Relaxed crystal structures

BaCo2P4 (I4/mmm), no spin, relaxed in r2SCAN:
{"group": "I4/mmm", "cell": {"a": 6.588, "c": 5.524}, "sites": [["Ba", "2a", 0, 0, 0], ["Co", "4d", 0, 0.5, 0.25], ["P", "8j", 0.2538, 0.5, 0]]}

BaNiCuP4 (I-4m2), relaxed in r2SCAN:
{"group": "I-4m2", "cell": {"a": 6.566, "c": 5.886}, "sites": [["Ba", "2a", 0, 0, 0], ["Ni", "2c", 0, 0.5, 0.25], ["Cu", "2d", 0, 0.5, 0.75], ["P", "8i", 0.2402, 0, 0.5087]]}

BaCu2SiP3 (P42/mmc), relaxed in r2SCAN:
{"group": "P4_2/mmc", "cell": {"a": 6.675, "c": 6.081}, "sites": [["Ba", "2c", 0, 0.5, 0], ["Si", "2e", 0, 0, 0.25], ["Cu", "4k", 0.2443, 0.5, 0.5], ["P", "4j", 0.2491, 0, 0], ["P", "2f", 0.5, 0.5, 0.25]]}

BaCu2GeP3 (P42/mmc), relaxed in r2SCAN:
{"group": "P4_2/mmc", "cell": {"a": 6.669, "c": 6.3}, "sites": [["Ba", "2c", 0, 0.5, 0], ["Ge", "2e", 0, 0, 0.25], ["Cu", "4k", 0.2512, 0.5, 0.5], ["P", "4j", 0.2599, 0, 0], ["P", "2f", 0.5, 0.5, 0.25]]}

BaNi2SiP3 (P42/mmc), relaxed in r2SCAN:
{"group": "P4_2/mmc", "cell": {"a": 6.24, "c": 6.474}, "sites": [["Ba", "2c", 0, 0.5, 0], ["Si", "2e", 0, 0, 0.25], ["Ni", "4k", 0.2698, 0.5, 0.5], ["P", "4j", 0.2628, 0, 0], ["P", "2f", 0.5, 0.5, 0.25]]}

Ba2Ni3Si3P6 (R32), relaxed in r2SCAN:
{"group": "R32", "cell": {"a": 9.093, "c": 10.952}, "sites": [["Ba", "6c", 0, 0, 0.2432], ["Ni", "9d", 0.7488, 0, 0], ["P", "9d", 0.2423, 0, 0], ["Si", "9e", 0.2419, 0, 0.5], ["P", "9e", 0.7429, 0, 0.5]]}

BaCu2SiP3 (Ama2), no spin, relaxed in r2SCAN:
{"group": "Ama2", "cell": {"a": 6.533, "b": 9.066, "c": 9.197}, "sites": [["Ba", "4b", 0.25, 0.2389, 0], ["Cu", "4a", 0, 0, 0.2538], ["Cu", "4b", 0.25, 0.3715, 0.3708], ["Si", "4b", 0.25, 0.1202, 0.6174], ["P", "4a", 0, 0, 0.7456], ["P", "4b", 0.25, 0.1213, 0.3773], ["P", "4b", 0.25, 0.3695, 0.6245]]}

BaCu2SiP3 (Ama2), relaxed in r2SCAN:
{"group": "Ama2", "cell": {"a": 6.533, "b": 9.066, "c": 9.196}, "sites": [["Ba", "4b", 0.25, 0.239, 0], ["Cu", "4a", 0, 0, 0.2538], ["Cu", "4b", 0.25, 0.3715, 0.3708], ["Si", "4b", 0.25, 0.1201, 0.6173], ["P", "4a", 0, 0, 0.7456], ["P", "4b", 0.25, 0.1213, 0.3773], ["P", "4b", 0.25, 0.3695, 0.6246]]}
